Relaxed surfaces of CrPO5 (P4/n)

Miller indices refer to the conventional cell with roughly a = 6.1 Å, c = 4.3 Å. A slab's termination, or an adsorbate's site, needn't be the most stable one. Unless it was free, the lattice is the bulk crystal's, which may come from another functional.

A (001) slab (6 Cr, 30 O and 6 P atoms, net moment 6 μB), relaxed in r2SCAN:
42
Lattice="6.0531 0 0 0 6.0531 0 0 0 25.547" pbc="T T F"
O 4.54 4.54 7.136
O 5.762 1.301 7.31
O 3.317 1.725 7.31
O 1.301 3.317 7.31
O 1.725 5.762 7.31
Cr 1.513 1.513 7.799
P 4.54 1.513 8.226
P 1.513 4.54 8.226
Cr 4.54 4.54 8.66
O 4.325 0.293 9.137
O 4.754 2.734 9.137
O 2.734 4.325 9.137
O 0.293 4.754 9.137
O 1.513 1.513 9.327
O 4.54 4.54 11.677
O 5.763 1.28 11.866
O 3.317 1.746 11.866
O 1.28 3.317 11.866
O 1.746 5.763 11.866
Cr 1.513 1.513 12.341
P 4.54 1.513 12.773
P 1.513 4.54 12.773
Cr 4.54 4.54 13.206
O 4.307 0.291 13.68
O 4.773 2.736 13.68
O 2.736 4.307 13.68
O 0.291 4.773 13.68
O 1.513 1.513 13.87
O 4.54 4.54 16.22
O 5.76 1.299 16.41
O 3.319 1.728 16.41
O 1.299 3.319 16.41
O 1.728 5.76 16.41
Cr 1.513 1.513 16.887
P 4.54 1.513 17.321
P 1.513 4.54 17.321
Cr 4.54 4.54 17.748
O 4.328 0.291 18.237
O 4.752 2.736 18.237
O 2.736 4.328 18.237
O 0.291 4.752 18.237
O 1.513 1.513 18.411
